Relaxed point defects in HgTe3In4 (P-43m)

Each is one defect in a periodic cell, named by the atoms that it adds and removes. Nearby atoms may have rearranged, and its site needn't be the most stable one. Unless it was free, the lattice is the bulk crystal's, which may come from another functional.

One In vacancy (Hg6In23Te18), relaxed in r2SCAN+rVV10:
47
Lattice="-6.6894 0 -13.3787 -13.3787 -6.6894 -6.6894 -13.3787 6.6894 -6.6894" pbc="T T T"
Te -30.244 -0.042 -23.581
In -28.532 1.495 -21.81
In -25.292 -1.452 -21.621
Hg -26.865 0.207 -20.144
Te -23.498 -3.267 -20.016
Te -23.233 3.492 -19.972
In -25.141 1.633 -18.609
In -18.57 1.597 -18.615
In -21.61 -1.615 -18.445
Te -20.114 -3.61 -16.982
Te -13.478 -3.345 -16.768
Te -16.846 -0.141 -16.835
Te -23.324 0.092 -16.756
Te -13.354 3.267 -16.65
Te -19.928 3.398 -16.629
In -18.791 -1.745 -15.197
In -15 1.375 -14.98
In -11.815 -1.543 -14.88
In -21.56 1.646 -14.897
In -24.907 -1.399 -14.787
In -18.277 5.16 -14.829
Te -16.935 -3.425 -13.516
Hg -20.049 -0.095 -13.454
Hg -13.366 0.015 -13.279
Te -16.571 3.33 -13.262
In -15.135 -1.573 -11.984
In -18.577 1.579 -11.888
In -11.861 1.615 -11.708
In -14.782 5.245 -11.722
In -21.495 -1.514 -11.645
In -8.089 -1.396 -11.597
Te -13.408 -3.248 -10.129
Te -16.759 0.054 -10.057
Te -10.025 0.076 -9.931
Te -13.21 3.49 -9.857
In -14.854 -4.88 -8.162
In -11.765 -1.633 -8.239
In -14.869 1.568 -8.202
In -8.112 1.619 -8.199
Te -10.264 -3.628 -6.76
Hg -13.387 -6.655 -6.745
Hg -6.767 -0.196 -6.698
Hg -13.384 -0.138 -6.699
Te -9.879 3.389 -6.601
In -8.484 -1.783 -5.346
In -5.193 1.369 -5.092
Te -3.224 0.067 -3.188
